Relaxed structures: P63/m Si3N4(11-20) on Pm-3m SrTiO3(100)

2 cells of Si3N4(11-20) on 5 of SrTiO3(100), with [0001] along [011]; the film is strained by +4.8% and −5.0% in the plane and −0.5% along its normal. The learned potential PET-MAD placed the film on the substrate, for up to three pairs of terminations. DFT then relaxed up to 6 Å on each side of the interface, with the rest of the substrate held and the rest of the film rigid, and the same atoms of each slab alone.

The strained slab of P63/m Si3N4(11-20) alone (80 N and 60 Si atoms), relaxed in r2SCAN+rVV10:
140
Lattice="3.902 3.902 0 -11.7059 7.804 0 0 0 33.6" pbc="T T F"
N -8.812 6.636 6.837
N -6.861 8.587 6.837
Si -7.492 7.268 7.471
Si -5.542 9.219 7.471
N -6.141 5.917 7.75
N -4.19 7.869 7.752
N -3.167 2.945 8.034
N -1.211 4.891 8.036
Si -6.534 4.359 8.171
Si -4.583 6.311 8.171
Si -2.376 4.105 8.81
Si -0.424 6.055 8.81
N -3.716 5.439 9.254
N -1.76 7.394 9.254
N -7.768 7.542 9.331
N -5.816 9.494 9.331
Si -8.788 8.562 10.136
Si -6.837 10.514 10.136
N -10.443 8.267 10.33
N -8.492 10.217 10.33
N -1.889 3.62 10.538
N 0.061 5.569 10.538
Si -7.009 6.783 10.634
Si -5.058 8.735 10.635
N -7.303 5.125 10.826
Si -4.079 5.805 10.845
N -5.351 7.077 10.826
Si -2.128 7.757 10.845
Si -2.529 2.307 11.363
Si -0.579 4.259 11.365
N -1.256 1.032 11.589
Si 0.406 1.323 11.63
N 0.694 2.985 11.587
Si 2.356 3.273 11.63
N -4.727 4.502 11.703
N -2.777 6.454 11.703
N -8.007 7.781 11.863
N -6.057 9.733 11.863
Si -9.304 7.126 12.842
Si -7.353 9.077 12.842
N -2.97 2.75 13.025
N -1.02 4.701 13.027
N -10.511 8.336 13.014
N -8.56 10.287 13.014
Si -4.203 3.978 13.23
Si -2.252 5.929 13.23
N -3.614 5.34 14.07
N -1.663 7.291 14.07
N -8.687 6.507 14.345
N -6.736 8.458 14.345
Si -2.219 2.003 14.4
N -0.518 2.255 14.438
Si -0.268 3.954 14.4
N 1.433 4.206 14.438
Si 0.722 1.009 14.604
Si 2.673 2.96 14.604
Si -7.346 7.118 15.202
Si -5.395 9.069 15.202
N -6.103 5.876 15.37
Si -4.403 6.127 15.407
N -4.152 7.827 15.37
Si -2.452 8.078 15.407
N -9.64 9.42 15.458
N -7.689 11.371 15.458
N -3.013 2.791 15.733
N -1.062 4.742 15.733
Si -2.421 4.149 16.576
Si -0.47 6.1 16.576
N -3.656 5.381 16.793
N -1.705 7.332 16.793
N -7.846 7.623 16.791
N -5.895 9.574 16.791
Si -9.08 8.856 17.009
Si -7.129 10.807 17.009
N -10.442 8.266 17.849
N -8.491 10.217 17.849
N -1.858 3.58 18.124
N 0.093 5.531 18.124
N -7.346 5.181 18.216
Si -7.096 6.88 18.179
N -5.395 7.132 18.216
Si -5.145 8.831 18.179
Si -4.156 5.886 18.383
Si -2.205 7.837 18.383
Si -2.469 2.24 18.981
Si -0.518 4.191 18.981
N -1.225 0.999 19.149
N 0.726 2.95 19.149
Si 0.474 1.25 19.186
Si 2.426 3.201 19.186
N -4.763 4.542 19.237
N -2.812 6.493 19.237
N -7.891 7.668 19.512
N -5.94 9.619 19.512
Si -9.25 7.076 20.355
Si -7.299 9.027 20.355
N -2.969 2.745 20.57
N -1.018 4.696 20.57
N -10.485 8.308 20.572
N -8.534 10.259 20.572
Si -4.169 3.947 20.738
Si -2.218 5.898 20.738
N -3.512 5.24 21.72
N -1.561 7.191 21.72
Si -2.177 1.951 21.944
Si -0.226 3.902 21.944
N -8.735 6.561 21.891
N -6.784 8.512 21.891
N -0.51 2.235 22.014
N 1.441 4.186 22.014
Si 0.764 0.961 22.21
Si 2.715 2.912 22.21
N -6.163 5.939 22.736
Si -7.425 7.202 22.726
N -4.212 7.89 22.736
Si -5.474 9.153 22.726
Si -4.508 6.236 22.92
Si -2.556 8.187 22.92
N -9.628 9.402 23.049
N -7.677 11.353 23.049
N -3.032 2.806 23.257
N -1.081 4.757 23.257
Si -2.737 4.461 23.432
Si -0.786 6.412 23.432
N -3.763 5.482 24.237
N -1.812 7.433 24.237
N -7.809 7.58 24.318
N -5.858 9.531 24.318
Si -9.136 8.911 24.743
Si -7.185 10.861 24.743
Si -6.943 6.715 25.414
Si -4.992 8.666 25.414
N -10.283 8.106 25.538
N -8.332 10.057 25.538
N -7.334 5.155 25.815
N -5.383 7.106 25.815
Si -4.013 5.734 26.088
Si -2.062 7.685 26.088
N -4.646 4.416 26.725
N -2.694 6.367 26.725

The interface (80 N, 75 O, 60 Si, 25 Sr and 25 Ti atoms), relaxed in r2SCAN+rVV10:
265
Lattice="3.902 3.902 0 -11.7059 7.804 0 0 0 53.76" pbc="T T F"
O 0.046 1.98 7.263
O -5.815 3.937 7.257
O -1.913 3.937 7.257
O 1.989 3.937 7.257
O -7.758 5.881 7.263
O -3.856 5.881 7.263
O 0.046 5.881 7.263
O -9.717 7.839 7.257
O -5.815 7.839 7.257
O -7.758 9.783 7.263
Ti -2.012 1.905 7.351
Ti 1.89 1.905 7.351
Ti -5.914 5.806 7.351
Ti -2.012 5.806 7.351
Ti -5.914 9.708 7.351
Sr -3.937 3.886 9.091
Sr -0.035 3.886 9.091
Sr 3.867 3.886 9.091
Sr -7.839 7.787 9.091
Sr -3.937 7.788 9.091
O -1.932 1.957 9.191
O -5.834 5.859 9.191
O -1.932 5.859 9.191
O -9.736 9.761 9.191
O -5.834 9.761 9.191
O 0.022 1.952 11.142
O -5.825 3.902 11.143
O -1.923 3.902 11.143
O 1.979 3.903 11.143
O -7.782 5.854 11.142
O -3.88 5.854 11.142
O 0.022 5.854 11.142
O -9.727 7.804 11.143
O -5.825 7.805 11.143
O -7.782 9.756 11.142
Ti -1.994 1.948 11.159
Ti 1.908 1.948 11.159
Ti -5.896 5.85 11.159
Ti -1.994 5.85 11.159
Ti -5.896 9.752 11.159
Sr 0 0 13.081
O -1.951 1.951 13.081
O 1.951 1.951 13.081
Sr -3.902 3.902 13.081
Sr 0 3.902 13.081
O -5.853 5.853 13.081
O -1.951 5.853 13.081
Sr -7.804 7.804 13.081
Sr -3.902 7.804 13.081
O -5.853 9.755 13.081
Ti -1.951 1.951 15.032
O 0 1.951 15.032
Ti 1.951 1.951 15.032
O -5.853 3.902 15.032
O -1.951 3.902 15.032
O 1.951 3.902 15.032
O -7.804 5.853 15.032
Ti -5.853 5.853 15.032
O -3.902 5.853 15.032
Ti -1.951 5.853 15.032
O 0 5.853 15.032
O -9.755 7.804 15.032
O -5.853 7.804 15.032
O -7.804 9.755 15.032
Ti -5.853 9.755 15.032
Sr 0 0 16.983
O -1.951 1.951 16.983
O 1.951 1.951 16.983
Sr -3.902 3.902 16.983
Sr 0 3.902 16.983
O -5.853 5.853 16.983
O -1.951 5.853 16.983
Sr -7.804 7.804 16.983
Sr -3.902 7.804 16.983
O -5.853 9.755 16.983
Ti -1.951 1.951 18.934
O 0 1.951 18.934
Ti 1.951 1.951 18.934
O -5.853 3.902 18.934
O -1.951 3.902 18.934
O 1.951 3.902 18.934
O -7.804 5.853 18.934
Ti -5.853 5.853 18.934
O -3.902 5.853 18.934
Ti -1.951 5.853 18.934
O 0 5.853 18.934
O -9.755 7.804 18.934
O -5.853 7.804 18.934
O -7.804 9.755 18.934
Ti -5.853 9.755 18.934
O 1.935 1.984 20.849
Sr -3.883 3.898 20.823
O -2.041 2.018 20.906
Sr 0.071 3.817 20.885
Sr 3.883 3.91 20.859
O -5.785 5.793 20.889
O -1.845 5.8 20.897
Sr -7.846 7.845 20.869
Sr -3.975 7.882 20.854
O -5.828 9.738 20.851
Ti -1.91 5.827 22.682
O -9.756 7.838 22.737
O -0.008 1.954 22.813
O 1.969 3.905 22.817
O -5.84 7.809 22.849
O -7.822 9.767 22.785
Ti 1.905 1.965 22.918
O -7.776 5.856 22.854
Ti -5.869 5.882 22.902
O -3.797 5.862 22.888
O -1.908 7.724 22.941
Ti -5.926 9.823 22.884
Ti -1.954 1.911 23.016
O -1.974 3.946 23.057
O -0.058 5.824 23.162
Sr -3.994 7.891 24.535
Sr -3.882 3.982 24.625
Sr 3.877 3.884 24.673
O -5.667 5.786 24.714
Sr -7.818 7.79 24.745
O -5.941 9.949 24.697
O -1.805 1.845 24.82
O -9.759 9.729 24.796
Sr -0.031 3.753 25.175
O -2.299 5.368 26.131
N -5.265 8.091 26.768
N -7.37 6.27 26.884
Si -5.888 6.737 27.406
Si -4.002 8.774 27.528
Si -2.847 5.761 27.571
N -4.589 5.5 27.696
N -1.474 2.47 27.84
N 0.434 4.419 27.809
N -2.706 7.5 27.807
Si -5.042 3.988 28.156
Si -0.817 3.736 28.628
Si 1.194 5.634 28.587
N -2.112 5.013 28.972
N -4.041 3.031 29.057
N -6.182 7.089 29.219
N -4.277 9.049 29.271
Si -7.183 8.126 30.025
Si -9.153 6.195 30.076
N -8.851 7.854 30.186
N -6.91 9.795 30.186
N -0.306 3.226 30.349
N 1.655 5.155 30.332
Si -5.377 6.328 30.489
Si -3.437 8.258 30.499
Si -2.459 5.355 30.575
Si -4.389 3.382 30.665
N -5.681 4.668 30.659
N -3.739 6.622 30.734
Si -0.947 1.91 31.174
Si 1.003 3.861 31.183
N 0.327 0.63 31.408
N 2.273 2.583 31.416
N -3.094 4.061 31.497
N -1.166 5.992 31.498
Si -9.719 8.726 31.466
Si -7.773 10.674 31.466
N -6.415 7.369 31.706
N -4.464 9.325 31.718
Si -7.716 6.725 32.683
Si -5.767 8.67 32.682
N -1.379 2.34 32.845
N 0.573 4.295 32.85
N -8.925 7.934 32.843
N -6.976 9.882 32.842
Si -2.615 3.569 33.053
Si -0.664 5.52 33.053
N -3.976 2.98 33.894
N -2.025 4.931 33.894
Si -0.63 1.594 34.224
Si 1.321 3.545 34.224
N -7.099 6.098 34.169
N -5.148 8.049 34.169
N 1.071 1.846 34.261
N 3.022 3.797 34.261
Si -9.396 8.404 34.428
Si -7.445 10.355 34.428
Si -5.758 6.709 35.026
Si -3.807 8.66 35.026
Si -4.766 3.768 35.23
N -4.514 5.467 35.193
Si -2.815 5.719 35.23
N -2.563 7.418 35.193
N -10.003 7.06 35.282
N -8.052 9.011 35.282
N -1.425 2.382 35.556
N 0.526 4.333 35.556
Si -0.833 3.741 36.4
Si 1.118 5.691 36.4
N -4.019 3.022 36.617
N -2.068 4.973 36.617
N -6.258 7.214 36.615
N -4.307 9.165 36.615
Si -9.443 6.496 36.832
Si -7.492 8.447 36.832
N -8.854 7.858 37.673
N -6.903 9.809 37.673
N -0.27 3.172 37.948
N 1.681 5.123 37.948
N -5.758 4.772 38.04
Si -5.508 6.472 38.002
N -3.807 6.723 38.04
Si -3.557 8.423 38.002
Si -4.519 3.527 38.206
Si -2.567 5.478 38.206
Si -0.88 1.831 38.805
Si 1.071 3.783 38.805
N 0.363 0.59 38.972
N 2.314 2.541 38.972
Si -9.643 8.645 39.009
Si -7.692 10.596 39.009
N -3.174 4.133 39.06
N -1.223 6.084 39.06
N -6.302 7.26 39.335
N -4.351 9.211 39.335
Si -7.661 6.667 40.179
Si -5.71 8.618 40.179
N -1.381 2.336 40.394
N 0.57 4.287 40.394
N -8.897 7.899 40.396
N -6.946 9.85 40.396
Si -2.581 3.538 40.562
Si -0.63 5.489 40.562
N -3.874 2.88 41.544
N -1.924 4.831 41.544
N -7.147 6.152 41.714
N -5.196 8.103 41.714
Si -0.589 1.542 41.768
N 1.079 1.827 41.837
Si 1.362 3.494 41.768
N 3.03 3.778 41.837
Si -9.354 8.356 42.034
Si -7.403 10.307 42.034
Si -5.837 6.793 42.55
Si -3.886 8.744 42.55
N -4.574 5.531 42.559
N -2.623 7.482 42.559
Si -4.87 3.876 42.743
Si -2.919 5.827 42.743
N -9.991 7.042 42.872
N -8.04 8.993 42.872
N -1.444 2.397 43.08
N 0.507 4.348 43.08
Si -3.099 2.101 43.255
Si -1.148 4.052 43.255
N -4.126 3.123 44.061
N -2.175 5.074 44.061
N -6.22 7.171 44.142
N -4.269 9.122 44.142
Si -9.499 6.551 44.567
Si -7.548 8.502 44.567
Si -5.355 6.307 45.237
Si -3.404 8.258 45.237
N -8.695 7.697 45.361
N -6.744 9.648 45.361
N -5.745 4.746 45.638
N -3.794 6.697 45.638
Si -4.375 3.374 45.912
Si -2.424 5.325 45.912
N -3.057 4.007 46.548
N -1.106 5.958 46.548

The interface (80 N, 75 O, 60 Si, 25 Sr and 25 Ti atoms), relaxed in r2SCAN+rVV10:
265
Lattice="3.902 3.902 0 -11.7059 7.804 0 0 0 53.76" pbc="T T F"
O -1.954 1.948 7.351
O 1.948 1.948 7.351
O -5.856 5.85 7.351
O -1.954 5.85 7.351
O -5.856 9.752 7.351
Sr -3.898 3.904 7.56
Sr 0.004 3.904 7.56
Sr -11.702 7.806 7.56
Sr -7.8 7.806 7.56
Sr -3.898 7.806 7.56
O -0.001 1.949 9.297
Ti -1.95 1.952 9.252
Ti 1.952 1.952 9.252
O -1.952 3.9 9.297
O 1.95 3.9 9.297
O -7.805 5.851 9.297
Ti -5.852 5.854 9.252
O -3.903 5.851 9.297
Ti -1.95 5.854 9.252
O -0.001 5.851 9.297
O -9.756 7.802 9.297
O -5.854 7.802 9.297
O -1.952 7.802 9.297
O -7.805 9.753 9.297
Ti -5.852 9.756 9.252
Sr 0.002 0.001 11.305
O -1.952 1.949 11.263
O 1.95 1.949 11.263
Sr -3.9 3.903 11.305
Sr 0.002 3.903 11.305
O -5.854 5.851 11.263
O -1.952 5.851 11.263
Sr -7.802 7.805 11.305
Sr -3.9 7.805 11.305
O -5.854 9.753 11.263
Ti -1.951 1.951 13.198
O 0 1.951 13.198
Ti 1.951 1.951 13.198
O -5.853 3.902 13.198
O -1.951 3.902 13.198
O 1.951 3.902 13.198
O -7.804 5.853 13.198
Ti -5.853 5.853 13.198
O -3.902 5.853 13.198
Ti -1.951 5.853 13.198
O 0 5.853 13.198
O -9.755 7.804 13.198
O -5.853 7.804 13.198
O -7.804 9.755 13.198
Ti -5.853 9.755 13.198
Sr 0 0 15.149
O -1.951 1.951 15.149
O 1.951 1.951 15.149
Sr -3.902 3.902 15.149
Sr 0 3.902 15.149
O -5.853 5.853 15.149
O -1.951 5.853 15.149
Sr -7.804 7.804 15.149
Sr -3.902 7.804 15.149
O -5.853 9.755 15.149
Ti -1.951 1.951 17.1
O 0 1.951 17.1
Ti 1.951 1.951 17.1
O -5.853 3.902 17.1
O -1.951 3.902 17.1
O 1.951 3.902 17.1
O -7.804 5.853 17.1
Ti -5.853 5.853 17.1
O -3.902 5.853 17.1
Ti -1.951 5.853 17.1
O 0 5.853 17.1
O -9.755 7.804 17.1
O -5.853 7.804 17.1
O -7.804 9.755 17.1
Ti -5.853 9.755 17.1
Sr 0 0 19.051
O -1.951 1.951 19.051
O 1.951 1.951 19.051
Sr -3.902 3.902 19.051
Sr 0 3.902 19.051
O -5.853 5.853 19.051
O -1.951 5.853 19.051
Sr -7.804 7.804 19.051
Sr -3.902 7.804 19.051
O -5.853 9.755 19.051
O 0.025 1.923 20.942
Ti -1.957 1.953 20.934
O -1.926 3.884 20.949
O 1.93 3.908 21.009
O -3.933 5.836 20.96
Ti -1.98 5.845 21.023
O -7.812 5.85 20.986
Ti -5.862 5.863 20.956
O -5.87 7.813 20.998
Ti -9.756 9.752 20.968
Ti -5.844 9.752 20.971
O 0.012 5.87 21.077
O -9.725 7.82 21.062
O -1.974 7.799 21.061
O -7.803 9.79 21.051
Sr -0.014 3.831 22.797
O -1.734 2.005 22.937
Sr -4.007 3.971 22.921
O -2.108 5.7 22.941
O -5.88 5.908 22.971
Sr -11.659 7.776 22.995
Sr -7.771 7.784 22.98
Sr -3.909 7.819 22.98
O -5.811 9.741 22.983
O 1.874 2.07 23.055
O -0.061 5.635 24.417
Ti -2.236 1.981 24.682
O -5.79 3.921 24.783
Ti -5.85 5.916 24.829
O -9.774 7.841 24.833
Ti -5.77 9.687 24.835
O -7.775 9.779 24.83
O -7.824 5.84 24.891
O -3.994 5.967 24.893
Ti -2.099 6.017 24.878
O -5.917 7.831 24.874
Ti -9.572 9.613 24.89
O 2.303 4.125 25.142
O 0.145 2.376 25.239
O -2.45 3.804 25.274
Si 2.289 4.299 26.81
Si 0.201 2.458 26.9
Si -2.483 3.458 26.946
Si -0.625 5.347 26.931
N 1.101 5.653 26.885
N 1.797 2.796 27.363
N -0.856 3.712 27.389
N -0.204 0.941 27.482
N -3.557 4.382 27.808
N -1.616 6.361 27.859
Si -4.896 3.799 28.739
Si -2.957 5.718 28.75
N -6.035 5.015 28.922
N -4.171 6.856 28.939
N -10.234 7.078 28.879
N -8.257 9.03 28.879
Si 0.284 0.453 29.119
Si 2.253 2.384 29.112
N 2.698 3.879 29.844
N 0.769 1.936 29.852
N -4.215 3.069 30.176
N -2.27 5.016 30.186
Si -9.506 6.38 30.263
Si -7.549 8.329 30.268
N -7.82 6.645 30.387
N -5.864 8.597 30.39
Si -6.583 5.439 30.49
Si -4.643 7.376 30.497
Si -2.895 3.691 31.057
Si -0.947 5.648 31.052
N -1.671 2.443 31.207
Si 0.026 2.7 31.238
N 0.275 4.401 31.212
Si 1.973 4.646 31.239
N -3.26 7.96 31.329
N -5.231 6.023 31.363
N -10.314 7.195 31.604
N -8.36 9.142 31.608
Si -9.7 8.532 32.44
Si -7.749 10.482 32.44
N 0.767 1.97 32.639
N 2.719 3.919 32.639
N -3.403 4.201 32.643
N -1.452 6.154 32.641
Si -4.644 5.434 32.863
Si -2.693 7.385 32.863
N -6.006 4.845 33.703
N -4.055 6.796 33.703
Si -2.66 3.459 34.033
Si -0.709 5.41 34.033
N -9.128 7.963 33.978
N -7.177 9.914 33.978
N -0.959 3.711 34.071
N 0.992 5.662 34.071
Si 0.28 2.465 34.237
Si 2.231 4.416 34.237
Si -9.738 6.623 34.836
Si -7.787 8.574 34.836
Si -6.795 5.633 35.04
N -6.544 7.332 35.003
Si -4.844 7.584 35.04
N -4.593 9.283 35.003
N -0.326 1.121 35.091
N 1.625 3.072 35.091
N -3.455 4.247 35.366
N -1.504 6.198 35.366
Si -4.814 3.655 36.21
Si -2.862 5.606 36.21
N -6.049 4.887 36.427
N -4.098 6.838 36.427
N -10.239 7.128 36.425
N -8.288 9.079 36.425
Si 0.233 0.557 36.642
Si 2.184 2.508 36.642
N 0.823 1.919 37.482
N 2.774 3.87 37.482
N -4.251 3.085 37.757
N -2.3 5.037 37.757
Si -9.489 6.386 37.812
N -7.787 6.638 37.849
Si -7.537 8.337 37.812
N -5.837 8.588 37.849
Si -6.548 5.392 38.016
Si -4.597 7.343 38.016
Si -2.91 3.697 38.614
Si -0.959 5.647 38.614
N -1.666 2.455 38.782
Si 0.033 2.706 38.819
N 0.284 4.406 38.782
Si 1.984 4.657 38.819
N -5.204 5.998 38.87
N -3.253 7.949 38.87
N -10.283 7.174 39.145
N -8.332 9.125 39.145
Si -9.691 8.532 39.989
Si -7.74 10.483 39.989
N 0.78 1.96 40.205
N 2.731 3.911 40.205
N -3.41 4.201 40.203
N -1.459 6.152 40.203
Si -4.651 5.443 40.42
Si -2.7 7.394 40.42
N -5.994 4.835 41.252
N -4.043 6.786 41.252
N -9.109 7.949 41.499
N -7.158 9.9 41.499
Si -2.65 3.441 41.56
N -0.961 3.703 41.595
Si -0.699 5.392 41.56
N 0.99 5.654 41.595
Si 0.276 2.464 41.797
Si 2.227 4.415 41.797
Si -9.727 6.617 42.393
Si -7.777 8.569 42.393
N -6.539 7.33 42.529
N -4.588 9.28 42.529
Si -6.802 5.642 42.632
Si -4.851 7.593 42.632
N -0.376 1.165 42.668
N 1.575 3.116 42.668
N -3.39 4.179 42.966
N -1.439 6.13 42.966
Si -4.901 3.739 43.66
Si -2.95 5.69 43.66
N -10.25 7.142 43.923
N -8.299 9.093 43.923
N -6.048 4.887 43.974
N -4.097 6.838 43.974
Si 0.284 0.504 44.167
Si 2.235 2.455 44.167
N 0.864 1.875 45.045
N 2.815 3.826 45.045
N -4.247 3.088 45.299
N -2.296 5.039 45.299
Si -2.685 3.477 45.631
Si -0.734 5.428 45.631
N -1.619 2.408 46.286
N 0.332 4.359 46.286
Si 0.17 2.57 46.425
Si 2.121 4.521 46.425

The strained slab of P63/m Si3N4(11-20) alone (80 N and 60 Si atoms), relaxed in r2SCAN+rVV10:
140
Lattice="3.902 3.902 0 -11.7059 7.804 0 0 0 33.6" pbc="T T F"
N 0.911 5.706 6.908
Si -2.525 3.562 7.043
Si -0.846 5.24 7.043
Si 2.053 4.564 7.447
N -0.977 3.692 7.847
N -0.301 1.019 7.851
N 1.696 3.016 7.851
N -3.628 4.374 8.012
N -1.659 6.343 8.013
Si 0.131 2.584 8.294
Si -4.956 3.769 8.917
Si -3.012 5.728 8.922
N -6.122 4.934 9.182
N -4.177 6.891 9.177
N -10.169 7.062 9.159
N -8.251 8.981 9.159
Si 0.325 0.34 9.442
Si 2.375 2.389 9.442
N 0.681 2.034 9.974
N 2.759 3.858 10.228
N -4.245 3.058 10.387
N -2.31 5.026 10.4
Si -9.482 6.345 10.561
Si -7.535 8.292 10.561
Si -6.579 5.389 10.747
N -7.813 6.623 10.71
Si -4.63 7.343 10.746
N -5.866 8.578 10.704
Si -2.958 3.722 11.282
Si -1.006 5.674 11.282
N -1.702 2.46 11.447
N 0.256 4.418 11.447
Si -0.032 2.747 11.55
Si 1.95 4.667 11.555
N -5.225 5.987 11.605
N -3.275 7.938 11.605
N -10.351 7.213 11.853
N -8.403 9.16 11.852
Si -9.715 8.524 12.712
Si -7.774 10.485 12.71
N 0.747 1.968 12.874
N 2.696 3.92 12.919
N -3.424 4.19 12.894
N -1.472 6.142 12.894
Si -4.667 5.428 13.124
Si -2.715 7.379 13.124
N -6.028 4.839 13.964
N -4.077 6.79 13.964
N -9.15 7.957 14.239
N -7.199 9.908 14.239
Si -2.682 3.453 14.294
N -0.981 3.705 14.331
Si -0.731 5.404 14.294
N 0.97 5.656 14.331
Si 0.258 2.459 14.498
Si 2.209 4.41 14.498
Si -9.761 6.617 15.096
Si -7.81 8.568 15.096
Si -6.817 5.627 15.301
N -6.566 7.326 15.264
Si -4.867 7.578 15.301
N -4.615 9.277 15.264
N -0.349 1.115 15.352
N 1.602 3.066 15.352
N -3.477 4.241 15.627
N -1.526 6.192 15.627
Si -4.836 3.649 16.47
Si -2.885 5.599 16.47
N -6.071 4.881 16.687
N -4.12 6.832 16.687
N -10.261 7.122 16.685
N -8.31 9.073 16.685
Si 0.211 0.551 16.902
Si 2.162 2.502 16.902
N 0.8 1.913 17.743
N 2.751 3.864 17.743
N -4.273 3.079 18.018
N -2.322 5.031 18.018
Si -9.511 6.38 18.073
N -7.81 6.631 18.11
Si -7.56 8.331 18.073
N -5.859 8.582 18.11
Si -6.57 5.386 18.276
Si -4.619 7.337 18.276
Si -2.932 3.691 18.875
Si -0.981 5.641 18.875
N -1.689 2.449 19.043
N 0.262 4.4 19.043
Si 0.011 2.7 19.079
Si 1.962 4.651 19.079
N -5.226 5.992 19.131
N -3.275 7.943 19.131
N -10.305 7.168 19.405
N -8.354 9.119 19.405
Si -9.713 8.526 20.249
Si -7.762 10.477 20.249
N 0.757 1.954 20.466
N 2.708 3.905 20.466
N -3.433 4.195 20.464
N -1.482 6.146 20.464
Si -4.673 5.437 20.681
Si -2.722 7.388 20.681
N -6.016 4.829 21.512
N -4.065 6.78 21.512
Si -2.672 3.435 21.821
Si -0.722 5.386 21.821
N -9.131 7.943 21.76
N -7.18 9.894 21.76
N -0.983 3.697 21.856
N 0.968 5.648 21.856
Si 0.254 2.458 22.058
Si 2.205 4.409 22.058
Si -9.75 6.611 22.654
Si -7.799 8.562 22.654
N -6.561 7.324 22.79
N -4.61 9.274 22.79
N -0.398 1.159 22.929
N 1.553 3.11 22.929
Si -6.824 5.636 22.893
Si -4.873 7.587 22.893
N -3.412 4.173 23.227
N -1.461 6.124 23.227
Si -4.923 3.733 23.921
Si -2.972 5.684 23.921
N -6.07 4.881 24.235
N -4.119 6.832 24.235
N -10.272 7.136 24.183
N -8.321 9.087 24.183
Si 0.262 0.498 24.427
Si 2.213 2.449 24.427
N 0.842 1.869 25.305
N 2.793 3.82 25.305
N -4.269 3.082 25.559
N -2.318 5.033 25.559
Si -2.707 3.471 25.892
Si -0.756 5.422 25.892
N -1.641 2.401 26.547
N 0.31 4.353 26.547
Si 0.147 2.564 26.685
Si 2.098 4.515 26.685
